Relaxed structures from a DFT study of an O vacancy near the interface of SiO2 on the polar faces of 4H-SiC (model 3)

They can include metastable forms and reference structures, such as a clean host or a free molecule. Learned potentials proposed many of the starting structures, and made any amorphous part.

A periodic cell (C91H8O61Si119, charge +2), relaxed in r2SCAN:
279
Lattice="11.0972 0 0 -0.4268 11.089 0 -0.2774 0.1456 26.3739" pbc="T T T"
C 7.991 0.746 0.645
C 7.13 3.739 0.649
C 4.122 4.493 0.584
C 3.285 7.499 0.598
C 0.014 0.025 0.721
C 5.008 1.508 0.679
C 1.947 2.149 0.704
C 10.114 2.985 0.701
C 1.15 5.202 0.718
C 5.467 9.608 0.676
C 9.285 5.943 0.78
C 6.3 6.692 0.765
C 0.322 8.153 0.767
C 8.479 8.951 0.796
C 2.397 10.408 0.806
Si 9.728 1.236 1.239
Si 3.706 2.751 1.206
Si 2.862 5.74 1.239
Si 6.72 2.006 1.284
Si 0.7 3.486 1.314
Si 8.83 4.222 1.302
Si 5.845 4.962 1.287
Si -0.121 6.437 1.349
Si 8.011 7.18 1.34
Si 4.999 7.923 1.332
Si 7.134 10.155 1.349
Si 4.174 10.869 1.276
Si 2.01 8.641 1.364
Si 10.198 9.419 1.382
Si 1.581 0.525 1.604
C 3.707 2.746 3.141
C 9.711 1.254 3.173
C 6.712 2.001 3.18
C 0.737 3.478 3.203
C 8.844 4.215 3.199
C 5.851 4.96 3.182
C 2.875 5.718 3.16
C -0.105 6.442 3.233
C 8.007 7.195 3.225
C 5.002 7.921 3.215
C 2.026 8.657 3.248
C 7.148 10.139 3.228
C 4.152 10.872 3.19
C 10.161 9.406 3.262
C 1.598 0.526 3.39
Si 6.286 0.281 3.836
Si 8.421 2.491 3.821
Si 5.424 3.239 3.804
Si 2.447 3.99 3.811
Si 10.549 4.722 3.846
Si 7.564 5.456 3.83
Si 4.573 6.195 3.828
Si 3.329 1.036 3.87
Si 0.288 1.777 3.889
Si 1.599 6.929 3.859
Si 9.712 7.678 3.87
Si 6.712 8.414 3.851
Si 3.73 9.154 3.858
Si 0.748 9.87 3.935
Si 8.858 10.634 3.857
C 6.292 0.278 5.731
C 8.428 2.495 5.722
C 5.432 3.239 5.706
C 2.453 3.986 5.718
C 10.565 4.724 5.74
C 7.57 5.459 5.726
C 4.579 6.198 5.724
C 6.715 8.411 5.742
C 3.318 1.031 5.758
C 0.31 1.773 5.77
C 1.604 6.937 5.752
C 9.713 7.68 5.761
C 3.73 9.159 5.751
C 0.75 9.887 5.808
C 8.86 10.631 5.752
Si 6.716 2.004 6.343
Si 5.86 4.965 6.346
Si 1.603 0.539 6.399
Si 9.705 1.268 6.377
Si 3.733 2.758 6.362
Si 0.751 3.499 6.378
Si 8.858 4.226 6.351
Si 2.882 5.704 6.371
Si -0.1 6.449 6.384
Si 8.003 7.183 6.368
Si 5.008 7.919 6.37
Si 2.034 8.655 6.407
Si 10.136 9.4 6.409
Si 7.149 10.133 6.368
Si 4.163 10.879 6.378
C 6.714 2.008 8.225
C 3.726 2.763 8.244
C 8.866 4.237 8.232
C 5.856 4.974 8.232
C 1.598 0.545 8.293
C 9.71 1.269 8.253
C 0.755 3.503 8.267
C 2.875 5.714 8.261
C -0.096 6.464 8.274
C 8.008 7.191 8.251
C 5.003 7.922 8.257
C 2.028 8.665 8.295
C 10.138 9.409 8.3
C 7.15 10.129 8.255
C 4.155 10.882 8.259
Si 7.153 3.74 8.837
Si 8.004 0.769 8.865
Si 4.999 1.524 8.873
Si 2.036 2.271 8.922
Si 10.143 2.991 8.878
Si 4.149 4.476 8.89
Si 1.177 5.227 8.916
Si 9.297 5.968 8.886
Si 6.305 6.7 8.872
Si 3.302 7.426 8.926
Si 8.439 8.903 8.927
Si 5.439 9.645 8.887
Si 2.453 10.391 8.921
Si 10.559 11.134 8.935
Si 0.326 8.184 8.951
C 7.996 0.764 10.735
C 7.156 3.75 10.698
C 6.312 6.711 10.748
C 10.977 0.059 10.843
C 4.987 1.531 10.754
C 2.038 2.284 10.827
C 10.142 2.987 10.755
C 4.138 4.486 10.78
C 1.169 5.237 10.813
C 9.313 5.979 10.77
C 3.291 7.429 10.833
C 8.45 8.9 10.838
C 5.436 9.646 10.769
C 2.448 10.403 10.812
C 0.331 8.206 10.868
Si 6.712 2.022 11.292
Si 8.87 4.246 11.323
Si 5.865 4.985 11.316
Si 9.656 1.291 11.44
Si 0.73 3.516 11.426
Si 5.014 7.919 11.402
Si 7.144 10.136 11.399
Si 4.162 10.891 11.402
Si 1.597 0.559 11.453
Si 3.752 2.78 11.479
Si 2.863 5.702 11.488
Si -0.093 6.478 11.48
Si 8.014 7.157 11.451
Si 2.042 8.697 11.506
Si 10.142 9.436 11.532
C 6.713 1.999 13.098
C 8.905 4.254 13.142
C 5.855 4.988 13.128
C 1.602 0.593 13.331
C 0.704 3.522 13.3
C 5.026 7.885 13.269
C 7.138 10.11 13.268
C 4.189 10.888 13.28
C 9.609 1.299 13.358
C 3.79 2.786 13.449
C 2.862 5.679 13.44
C -0.062 6.491 13.396
C 8.026 7.11 13.375
C 2.08 8.727 13.434
C 10.155 9.463 13.488
Si 6.32 0.338 13.79
Si 3.356 1.032 13.931
Si 0.233 1.802 13.863
Si 8.274 2.661 13.879
Si 5.642 3.306 13.905
Si 10.508 4.767 13.912
Si 7.529 5.269 13.902
Si 4.628 6.147 13.875
Si 6.734 8.357 13.864
Si 9.712 7.688 14.038
Si 3.852 9.169 13.981
Si 8.773 10.663 14.017
Si 2.382 3.921 14.06
Si 1.653 7.005 14.058
Si 0.807 10 14.091
C 7.156 3.735 15.121
O 6.457 0.568 15.399
O 3.425 0.864 15.548
O 0.078 1.882 15.47
O 10.197 4.841 15.533
O 4.858 5.961 15.476
H 9.697 7.658 15.519
O 6.7 8.263 15.485
O 4.23 9.163 15.604
O 8.458 10.675 15.643
O 2.043 3.643 15.683
O 1.799 7.215 15.685
O 1.028 10.254 15.728
H 7.161 3.73 16.206
Si 1.004 2.659 16.544
Si 5.547 8.763 16.516
Si 7.118 11.118 16.474
Si 2.412 0.183 16.615
Si 10.512 4.911 17.124
Si 4.719 6.057 17.079
Si 1.886 6.769 17.248
O 1.7 1.455 17.348
O 6.3 9.969 17.295
O 7.945 1.225 17.458
O -0.001 3.453 17.528
O 0.597 5.9 17.494
O 3.187 5.859 17.491
O 5.199 7.549 17.519
O 5.551 4.873 17.761
O 2.769 10.561 17.817
O 9.333 5.545 18.039
O 1.876 7.865 18.434
Si 7.657 1.716 18.953
O 7.112 3.235 18.982
Si 5.779 4.129 19.177
Si 2.631 10.577 19.435
Si 9.669 6.305 19.466
O 10.571 7.672 19.467
O 4.532 3.186 19.59
O 6.563 0.752 19.676
Si 0.971 8.257 19.738
O 9.049 1.644 19.777
O 1.207 9.87 19.831
O 3.89 9.668 19.932
O 3.094 0.989 20.06
O 8.232 6.711 20.061
O 10.47 5.181 20.337
O 6.006 5.261 20.302
O 5.94 7.908 20.524
Si 3.887 2.235 20.742
Si 6.807 6.571 20.796
Si 4.867 9.006 21.039
O 1.461 7.705 21.197
Si 6.319 0.68 21.288
Si 9.101 1.713 21.386
O 5.044 1.586 21.675
O 2.985 3.156 21.715
O 5.681 10.229 21.737
Si 10.421 4.528 21.81
O 9.549 3.176 21.856
O 10.086 0.591 22.001
O 7.623 1.352 21.971
O 3.928 8.25 22.113
O 2.888 5.81 22.164
Si 2.574 7.394 22.33
O 0.768 4.248 22.442
O 7.1 6.334 22.38
Si 2.366 4.343 22.61
O 9.671 5.6 22.744
O 8.687 9.542 23.244
Si 8.264 5.929 23.416
Si 9.42 10.98 23.425
O 2.171 7.813 23.889
O -0.205 10.964 24.12
O 2.741 4.223 24.204
O 8.914 0.738 24.433
O 7.869 4.746 24.429
O 8.578 7.193 24.365
Si 7.972 8.663 24.403
O 6.359 8.536 24.477
O 5.317 4.203 24.581
O 6.984 2.325 24.67
O 5.824 10.988 24.677
O 4.129 6.45 24.776
Si 3.948 4.866 25.087
Si 3.35 7.864 25.061
Si 7.472 0.886 25.156
Si 6.768 3.825 25.153
Si 5.22 9.521 25.16
Si 0.785 0.35 25.535
O 1.368 1.924 25.69
O 8.456 9.386 25.769
O 1.761 10.553 25.765
H 4.741 1.627 25.954
H 9.863 3.165 25.976
H 0.821 5.345 25.993
H 6.04 6.848 26.044
H 0.051 8.306 26.042
H 9.032 6.113 26.065

A periodic cell (C91H8O61Si119), relaxed in r2SCAN:
279
Lattice="11.0972 0 0 -0.4268 11.089 0 -0.2774 0.1456 26.3739" pbc="T T T"
C 4.119 4.495 0.594
C 3.282 7.498 0.606
C 0.015 0.034 0.729
C 7.992 0.754 0.653
C 5.007 1.511 0.691
C 1.94 2.172 0.731
C 10.111 2.995 0.71
C 7.128 3.745 0.658
C 1.144 5.213 0.73
C 5.467 9.613 0.684
C 9.283 5.951 0.791
C 6.3 6.698 0.774
C 0.32 8.16 0.78
C 8.479 8.96 0.814
C 2.393 10.403 0.827
Si 9.74 1.242 1.245
Si 3.699 2.745 1.216
Si 2.858 5.74 1.248
Si 6.718 2.009 1.296
Si 0.709 3.487 1.315
Si 8.835 4.226 1.312
Si 5.844 4.966 1.298
Si 5 7.926 1.34
Si 4.166 10.871 1.282
Si -0.117 6.444 1.358
Si 8.015 7.186 1.351
Si 2.015 8.652 1.37
Si 10.206 9.429 1.389
Si 7.138 10.159 1.36
Si 1.601 0.536 1.601
C 9.71 1.262 3.179
C 6.711 2.009 3.188
C 3.707 2.753 3.151
C 0.732 3.488 3.212
C 8.841 4.224 3.207
C 5.849 4.966 3.189
C 2.873 5.723 3.167
C -0.109 6.449 3.243
C 8.004 7.204 3.233
C 5 7.927 3.222
C 7.145 10.148 3.236
C 4.151 10.878 3.196
C 2.025 8.659 3.257
C 10.159 9.413 3.269
C 1.597 0.533 3.393
Si 6.286 0.287 3.842
Si 8.424 2.497 3.826
Si 5.423 3.244 3.811
Si 2.444 3.993 3.814
Si 10.552 4.726 3.85
Si 7.565 5.462 3.835
Si 4.571 6.2 3.833
Si 3.326 1.041 3.875
Si 0.293 1.783 3.889
Si 1.599 6.935 3.864
Si 9.714 7.685 3.874
Si 6.713 8.421 3.856
Si 3.728 9.16 3.864
Si 0.75 9.877 3.935
Si 8.862 10.641 3.86
C 6.289 0.287 5.737
C 8.426 2.503 5.728
C 5.431 3.248 5.713
C 2.45 3.994 5.723
C 10.562 4.732 5.747
C 7.568 5.467 5.732
C 4.576 6.206 5.729
C 6.713 8.42 5.747
C 3.316 1.039 5.763
C 0.308 1.781 5.773
C 1.601 6.944 5.759
C 9.71 7.688 5.766
C 3.728 9.167 5.757
C 0.749 9.895 5.81
C 8.858 10.64 5.756
Si 6.713 2.015 6.346
Si 5.856 4.975 6.348
Si 1.598 0.548 6.398
Si 9.702 1.278 6.378
Si 3.73 2.768 6.363
Si 0.747 3.507 6.378
Si 8.854 4.235 6.353
Si 2.877 5.713 6.372
Si -0.105 6.458 6.385
Si 7.999 7.192 6.369
Si 5.004 7.928 6.371
Si 2.029 8.664 6.407
Si 10.132 9.409 6.408
Si 7.146 10.143 6.369
Si 4.16 10.889 6.381
C 6.713 2.016 8.23
C 3.725 2.77 8.247
C 8.864 4.244 8.237
C 5.856 4.981 8.235
C 1.597 0.551 8.294
C 9.709 1.277 8.256
C 0.754 3.51 8.27
C 2.874 5.72 8.265
C -0.098 6.471 8.277
C 8.007 7.199 8.253
C 5.002 7.93 8.261
C 2.026 8.672 8.298
C 10.137 9.416 8.301
C 7.149 10.138 8.258
C 4.154 10.89 8.263
Si 7.149 3.75 8.836
Si 10.981 0.055 8.93
Si 8.001 0.78 8.863
Si 4.996 1.535 8.871
Si 2.032 2.28 8.917
Si 10.139 3 8.875
Si 4.145 4.487 8.887
Si 1.173 5.236 8.912
Si 9.293 5.976 8.883
Si 6.301 6.709 8.87
Si 3.298 7.436 8.923
Si 0.321 8.193 8.946
Si 8.436 8.913 8.922
Si 5.437 9.656 8.885
Si 2.45 10.4 8.917
C 7.996 0.772 10.736
C 7.156 3.757 10.701
C 6.311 6.717 10.749
C 10.977 0.067 10.843
C 4.988 1.538 10.756
C 2.038 2.291 10.828
C 10.142 2.995 10.756
C 4.139 4.492 10.782
C 1.169 5.244 10.814
C 9.312 5.985 10.77
C 3.292 7.436 10.834
C 8.449 8.907 10.837
C 5.436 9.653 10.77
C 2.448 10.409 10.814
C 0.33 8.212 10.868
Si 6.716 2.025 11.287
Si 8.875 4.249 11.316
Si 5.868 4.988 11.31
Si 1.599 0.563 11.444
Si 9.661 1.295 11.43
Si 0.733 3.519 11.416
Si 8.017 7.162 11.441
Si 5.017 7.924 11.393
Si 7.148 10.142 11.391
Si 4.165 10.895 11.394
Si 3.754 2.783 11.468
Si 2.865 5.705 11.477
Si -0.092 6.482 11.469
Si 2.043 8.701 11.497
Si 10.144 9.441 11.52
C 6.712 2.009 13.097
C 8.903 4.265 13.14
C 5.852 4.997 13.127
C 1.602 0.6 13.329
C 0.704 3.529 13.298
C 5.025 7.896 13.267
C 7.136 10.122 13.267
C 4.187 10.896 13.279
C 9.609 1.309 13.357
C 3.787 2.794 13.449
C 2.861 5.688 13.439
C -0.064 6.499 13.391
C 8.023 7.121 13.371
C 2.078 8.733 13.435
C 10.153 9.47 13.486
Si 6.321 0.346 13.779
Si 3.357 1.039 13.919
Si 0.234 1.807 13.85
Si 8.279 2.664 13.865
Si 5.643 3.311 13.895
Si 10.511 4.773 13.896
Si 7.532 5.276 13.888
Si 4.629 6.155 13.861
Si 6.737 8.365 13.851
Si 2.385 3.927 14.046
Si 1.65 7.008 14.044
Si 9.712 7.694 14.024
Si 3.852 9.175 13.969
Si 8.776 10.671 14.003
Si 0.806 10.005 14.078
C 7.159 3.739 15.114
O 6.449 0.572 15.396
O 3.424 0.872 15.544
O 0.083 1.884 15.464
O 10.215 4.854 15.53
O 4.853 5.975 15.472
H 9.698 7.662 15.507
O 6.703 8.276 15.478
O 4.225 9.166 15.603
O 8.459 10.687 15.639
O 2.045 3.653 15.682
O 1.785 7.209 15.684
O 1.025 10.257 15.726
H 7.166 3.733 16.199
Si 1.007 2.665 16.53
Si 5.549 8.772 16.502
Si 7.116 11.123 16.46
Si 2.409 0.19 16.601
Si 10.523 4.914 17.116
Si 4.722 6.07 17.067
Si 1.886 6.773 17.241
O 1.7 1.462 17.345
O 6.301 9.976 17.292
O 7.939 1.226 17.459
O 0.002 3.454 17.523
O 0.608 5.895 17.521
O 3.193 5.877 17.499
O 5.21 7.558 17.516
O 5.548 4.882 17.758
O 2.763 10.57 17.813
O 9.342 5.547 18.036
O 1.873 7.875 18.428
Si 7.652 1.719 18.949
O 7.109 3.241 18.984
Si 5.777 4.139 19.17
Si 2.63 10.584 19.427
Si 9.675 6.306 19.462
O 10.574 7.675 19.473
O 4.53 3.196 19.592
O 6.553 0.763 19.676
Si 0.978 8.259 19.739
O 9.042 1.644 19.779
O 1.21 9.873 19.835
O 3.893 9.681 19.928
O 3.09 0.997 20.055
O 8.235 6.713 20.055
O 10.47 5.184 20.339
O 6.005 5.272 20.294
O 5.948 7.921 20.518
Si 3.879 2.244 20.741
Si 6.809 6.579 20.792
Si 4.87 9.014 21.034
O 1.47 7.707 21.196
Si 6.312 0.693 21.289
Si 9.098 1.712 21.39
O 5.032 1.591 21.675
O 2.972 3.164 21.707
O 5.682 10.239 21.73
Si 10.42 4.535 21.816
O 9.565 3.172 21.851
O 10.068 0.582 22.003
O 7.611 1.378 21.965
O 3.932 8.254 22.1
O 2.895 5.814 22.157
Si 2.581 7.398 22.337
O 0.769 4.271 22.448
O 7.095 6.337 22.373
Si 2.369 4.352 22.62
O 9.655 5.601 22.739
O 8.69 9.545 23.254
Si 8.251 5.932 23.424
Si 9.419 10.986 23.445
O 2.176 7.819 23.886
O -0.207 10.986 24.125
O 2.749 4.228 24.203
O 8.895 0.749 24.424
O 7.856 4.744 24.423
O 8.567 7.199 24.36
Si 7.966 8.674 24.417
O 6.353 8.547 24.471
O 5.314 4.211 24.586
O 6.975 2.33 24.675
O 5.819 10.993 24.681
O 4.118 6.453 24.773
Si 3.946 4.871 25.109
Si 3.344 7.868 25.085
Si 7.465 0.893 25.176
Si 6.761 3.827 25.174
Si 5.216 9.527 25.18
Si 0.801 0.362 25.549
O 1.348 1.937 25.684
O 8.447 9.395 25.775
O 1.746 10.524 25.76
H 4.738 1.631 25.967
H 9.86 3.175 25.986
H 0.814 5.36 26.004
H 9.035 6.118 26.076
H 6.038 6.853 26.054
H 0.054 8.314 26.055

A periodic cell (C91H8O61Si119), relaxed in HSE06:
279
Lattice="11.0972 0 0 -0.4268 11.089 0 -0.2774 0.1456 26.3739" pbc="T T T"
C 4.112 4.49 0.608
C 3.281 7.494 0.617
C 0.013 0.033 0.746
C 7.99 0.749 0.669
C 5.004 1.507 0.709
C 1.935 2.167 0.742
C 10.108 2.992 0.729
C 7.124 3.742 0.672
C 1.141 5.209 0.748
C 5.465 9.608 0.704
C 9.279 5.949 0.805
C 6.297 6.695 0.792
C 0.319 8.157 0.796
C 8.48 8.954 0.823
C 2.386 10.402 0.83
Si 3.693 2.74 1.234
Si 9.738 1.24 1.263
Si 6.715 2.005 1.311
Si 0.708 3.483 1.335
Si 8.832 4.223 1.327
Si 5.839 4.962 1.31
Si 2.855 5.738 1.263
Si 4.161 10.867 1.296
Si -0.119 6.441 1.374
Si 8.013 7.184 1.371
Si 4.997 7.921 1.357
Si 2.014 8.65 1.382
Si 10.205 9.425 1.406
Si 7.139 10.152 1.374
Si 1.6 0.533 1.618
C 9.708 1.259 3.192
C 6.71 2.006 3.2
C 3.705 2.75 3.163
C 0.731 3.485 3.227
C 8.839 4.221 3.219
C 5.846 4.963 3.2
C 2.872 5.72 3.178
C 8.002 7.2 3.249
C 4.997 7.924 3.235
C 7.145 10.144 3.247
C 4.148 10.874 3.207
C -0.111 6.446 3.256
C 2.024 8.657 3.267
C 10.158 9.411 3.283
C 1.596 0.53 3.409
Si 6.284 0.283 3.85
Si 8.423 2.494 3.835
Si 5.421 3.24 3.82
Si 2.443 3.991 3.825
Si 7.562 5.458 3.844
Si 4.57 6.196 3.842
Si 3.326 1.038 3.885
Si 0.291 1.78 3.9
Si 10.55 4.723 3.86
Si 1.598 6.932 3.873
Si 9.713 7.682 3.885
Si 6.711 8.417 3.866
Si 3.726 9.157 3.874
Si 0.75 9.874 3.945
Si 8.86 10.638 3.87
C 6.288 0.284 5.742
C 8.425 2.501 5.733
C 5.43 3.245 5.719
C 2.45 3.992 5.729
C 7.567 5.464 5.738
C 4.575 6.203 5.735
C 3.316 1.037 5.77
C 0.307 1.778 5.781
C 10.561 4.73 5.753
C 1.601 6.942 5.764
C 9.71 7.686 5.773
C 6.712 8.417 5.753
C 3.727 9.164 5.764
C 0.748 9.892 5.817
C 8.857 10.637 5.763
Si 6.712 2.012 6.348
Si 1.598 0.545 6.402
Si 9.702 1.275 6.38
Si 3.729 2.765 6.366
Si 0.747 3.505 6.381
Si 8.854 4.233 6.355
Si 5.855 4.972 6.351
Si 2.876 5.711 6.376
Si -0.105 6.456 6.388
Si 7.999 7.19 6.371
Si 5.003 7.926 6.374
Si 2.029 8.661 6.411
Si 10.132 9.407 6.412
Si 7.146 10.14 6.372
Si 4.159 10.886 6.384
C 6.714 2.013 8.229
C 3.725 2.768 8.247
C 8.866 4.242 8.236
C 5.856 4.979 8.235
C 1.597 0.549 8.295
C 9.709 1.274 8.255
C 0.755 3.508 8.27
C 2.875 5.719 8.265
C -0.096 6.47 8.277
C 8.008 7.197 8.252
C 5.002 7.928 8.261
C 2.027 8.67 8.299
C 10.137 9.415 8.302
C 7.15 10.135 8.258
C 4.155 10.887 8.264
Si 7.151 3.748 8.831
Si 10.982 0.053 8.928
Si 8.002 0.778 8.858
Si 4.996 1.533 8.868
Si 2.033 2.279 8.916
Si 10.14 2.998 8.871
Si 4.145 4.484 8.885
Si 1.173 5.234 8.91
Si 9.294 5.974 8.879
Si 6.302 6.707 8.865
Si 3.299 7.434 8.921
Si 0.322 8.192 8.945
Si 8.437 8.911 8.919
Si 5.438 9.653 8.882
Si 2.45 10.398 8.916
C 7.998 0.769 10.728
C 4.988 1.536 10.749
C 10.144 2.992 10.748
C 7.159 3.755 10.692
C 6.313 6.716 10.74
C 10.978 0.066 10.838
C 2.04 2.29 10.823
C 4.139 4.49 10.775
C 1.171 5.243 10.808
C 9.315 5.984 10.762
C 3.293 7.434 10.829
C 8.451 8.905 10.831
C 5.438 9.651 10.764
C 2.45 10.408 10.809
C 0.332 8.211 10.863
Si 6.717 2.022 11.272
Si 8.878 4.248 11.303
Si 5.87 4.986 11.295
Si 1.601 0.562 11.435
Si 9.662 1.294 11.422
Si 0.734 3.518 11.406
Si 8.019 7.159 11.431
Si 5.019 7.921 11.382
Si 7.15 10.14 11.38
Si 4.168 10.894 11.386
Si 3.756 2.782 11.462
Si 2.866 5.704 11.471
Si -0.089 6.481 11.46
Si 2.046 8.7 11.49
Si 10.146 9.44 11.512
C 6.713 2.006 13.079
C 8.909 4.264 13.125
C 5.854 4.996 13.108
C 1.604 0.602 13.318
C 9.607 1.311 13.346
C 0.706 3.531 13.286
C 5.028 7.892 13.254
C 7.14 10.118 13.253
C 4.191 10.895 13.27
C 3.794 2.794 13.438
C 2.863 5.687 13.428
C -0.06 6.5 13.379
C 8.026 7.113 13.355
C 2.083 8.734 13.426
C 10.156 9.471 13.471
Si 6.327 0.344 13.765
Si 0.235 1.809 13.835
Si 8.279 2.665 13.845
Si 4.632 6.151 13.846
Si 6.741 8.361 13.831
Si 3.36 1.038 13.908
Si 5.647 3.311 13.872
Si 10.513 4.775 13.885
Si 7.534 5.272 13.865
Si 2.387 3.925 14.03
Si 1.653 7.01 14.035
Si 9.713 7.694 14.006
Si 3.859 9.173 13.955
Si 8.778 10.67 13.987
Si 0.81 10.007 14.065
C 7.16 3.739 15.085
O 6.465 0.574 15.379
O 0.082 1.89 15.446
O 3.424 0.869 15.53
O 10.217 4.864 15.518
O 4.86 5.965 15.454
H 9.694 7.666 15.488
O 6.716 8.268 15.455
O 4.242 9.159 15.584
O 8.466 10.684 15.62
O 2.047 3.65 15.661
O 1.785 7.215 15.673
O 1.026 10.264 15.71
H 7.165 3.735 16.169
Si 7.126 11.117 16.441
Si 1.008 2.67 16.507
Si 5.564 8.762 16.477
Si 2.405 0.195 16.586
Si 4.729 6.066 17.048
Si 10.532 4.923 17.101
Si 1.89 6.782 17.23
O 1.698 1.469 17.322
O 6.313 9.966 17.264
O 7.947 1.21 17.45
O 0.008 3.462 17.502
O 0.618 5.899 17.506
O 3.201 5.893 17.48
O 5.23 7.549 17.49
O 5.54 4.873 17.745
O 2.749 10.581 17.807
O 9.36 5.554 18.032
O 1.874 7.873 18.426
Si 7.656 1.709 18.936
O 7.107 3.227 18.959
Si 5.784 4.134 19.155
Si 2.63 10.591 19.42
Si 9.681 6.313 19.458
O 10.587 7.675 19.477
O 4.537 3.202 19.594
O 6.556 0.76 19.663
Si 0.988 8.26 19.74
O 9.042 1.628 19.77
O 1.218 9.873 19.834
O 3.895 9.69 19.918
O 3.09 1.004 20.048
O 8.24 6.735 20.033
O 10.454 5.192 20.349
O 6.031 5.271 20.268
O 5.945 7.916 20.511
Si 3.882 2.248 20.736
Si 6.82 6.582 20.774
Si 4.872 9.017 21.019
O 1.48 7.714 21.198
Si 6.315 0.692 21.273
Si 9.101 1.696 21.379
O 5.034 1.585 21.661
O 2.987 3.171 21.708
O 5.689 10.239 21.711
O 9.591 3.149 21.83
Si 10.424 4.522 21.814
O 7.609 1.382 21.948
O 10.053 0.562 22.009
O 3.936 8.261 22.087
O 2.894 5.821 22.164
Si 2.59 7.406 22.339
O 0.779 4.268 22.43
O 7.114 6.328 22.35
Si 2.374 4.356 22.618
O 9.653 5.559 22.762
O 8.714 9.53 23.281
Si 8.245 5.917 23.421
Si 9.415 10.982 23.459
O 2.202 7.828 23.89
O -0.214 11.014 24.142
O 2.744 4.232 24.202
O 8.874 0.73 24.431
O 7.825 4.742 24.423
O 8.565 7.182 24.354
Si 7.98 8.66 24.436
O 6.368 8.55 24.496
O 5.299 4.189 24.608
O 6.97 2.323 24.694
O 5.806 10.987 24.707
O 4.119 6.442 24.793
Si 3.937 4.862 25.122
Si 3.357 7.861 25.099
Si 7.454 0.885 25.193
Si 6.749 3.819 25.187
Si 5.224 9.516 25.206
Si 0.797 0.369 25.569
O 1.347 1.938 25.717
O 8.461 9.363 25.8
O 1.738 10.533 25.783
H 4.735 1.628 25.986
H 9.859 3.171 26.005
H 0.811 5.354 26.024
H 9.026 6.121 26.09
H 6.034 6.854 26.072
H 0.051 8.311 26.074
